Relaxed crystal structures

InGeI3 (Pna21), relaxed in r2SCAN+rVV10:
{"group": "Pna2_1", "cell": {"a": 8.645, "b": 7.513, "c": 11.423}, "sites": [["In", "4a", 0.1138, 0.9432, 0.25], ["Ge", "4a", 0.0308, 0.4732, 0.0208], ["I", "4a", 0.4802, 0.1259, 0.2528], ["I", "4a", 0.3094, 0.657, 0.0582], ["I", "4a", 0.3197, 0.6637, 0.4522]]}

KGeI3 (R3c), relaxed in r2SCAN+rVV10:
{"group": "R3c", "cell": {"a": 8.163, "c": 21.178}, "sites": [["K", "6a", 0, 0, 0.29], ["Ge", "6a", 0, 0, 0.0172], ["I", "18b", 0.4145, -0.0054, 0.2491]]}

RbGeI3 (Cc), relaxed in r2SCAN+rVV10:
{"group": "Cc", "cell": {"a": 14.247, "b": 8.189, "c": 8.312, "beta": 122.32}, "sites": [["Rb", "4a", 0, 0.246, 0], ["Ge", "4a", 0.2302, 0.2625, 0.6996], ["I", "4a", 0.2359, 0.059, 0.4367], ["I", "4a", 0.2642, 0.4472, 0.069], ["I", "4a", 0.5024, 0.2152, 0.0086]]}

RbGeI3 (P212121), relaxed in r2SCAN+rVV10:
{"group": "P2_12_12_1", "cell": {"a": 8.418, "b": 8.261, "c": 11.702}, "sites": [["Rb", "4a", 0.3274, 0.9755, 0.506], ["Ge", "4a", 0.2593, 0.5421, 0.2461], ["I", "4a", 0.7479, 0.0864, 0.4891], ["I", "4a", 0.5454, 0.6995, 0.2855], ["I", "4a", 0.5587, 0.6968, 0.7072]]}

CuGeI3 (P3m1), relaxed in r2SCAN+rVV10:
{"group": "P3m1", "cell": {"a": 4.239, "c": 10.295}, "sites": [["Ge", "1a", 0, 0, 0], ["I", "1b", "1/3", "2/3", 0.1738], ["Cu", "1b", "1/3", "2/3", 0.4345], ["I", "1a", 0, 0, 0.5063], ["I", "1c", "2/3", "1/3", 0.8335]]}

CuGeI3 (P-3m1), relaxed in r2SCAN+rVV10:
{"group": "P-3m1", "cell": {"a": 4.169, "c": 21.046}, "sites": [["Cu", "2d", "1/3", "2/3", 0.967], ["Ge", "2c", 0, 0, 0.3348], ["I", "2d", "1/3", "2/3", 0.0893], ["I", "2d", "1/3", "2/3", 0.7495], ["I", "2d", "1/3", "2/3", 0.419]]}

AgGeI3 (P3m1), relaxed in r2SCAN+rVV10:
{"group": "P3m1", "cell": {"a": 4.38, "c": 10.585}, "sites": [["Ge", "1a", 0, 0, 0], ["I", "1b", "1/3", "2/3", 0.1636], ["Ag", "1b", "1/3", "2/3", 0.4328], ["I", "1a", 0, 0, 0.5382], ["I", "1c", "2/3", "1/3", 0.8459]]}

CuGeI3 (P21/m), relaxed in r2SCAN+rVV10:
{"group": "P2_1/m", "cell": {"a": 7.386, "b": 4.209, "c": 10.215, "beta": 89.6}, "sites": [["Ge", "2e", 0.7449, 0.25, -0.0044], ["I", "2e", 0.0804, 0.25, 0.1759], ["I", "2e", 0.4191, 0.25, 0.8327], ["I", "2e", 0.7293, 0.25, 0.4979], ["Cu", "2e", 0.0762, 0.25, 0.4567]]}

CuGeI3 (Pm), relaxed in r2SCAN+rVV10:
{"group": "Pm", "cell": {"a": 7.329, "b": 4.274, "c": 10.539, "beta": 102.99}, "sites": [["Ge", "1a", 0, 0, 0], ["Ge", "1b", 0.5173, 0.5, 0.0058], ["I", "1a", 0.4015, 0, 0.1762], ["I", "1b", 0.8959, 0.5, 0.17], ["I", "1a", 0.1645, 0, 0.4939], ["I", "1b", 0.6693, 0.5, 0.5135], ["I", "1a", 0.6199, 0, 0.8356], ["I", "1b", 0.1175, 0.5, 0.8297], ["Cu", "1a", 0.4889, 0, 0.4381], ["Cu", "1b", 0.0287, 0.5, 0.5659]]}
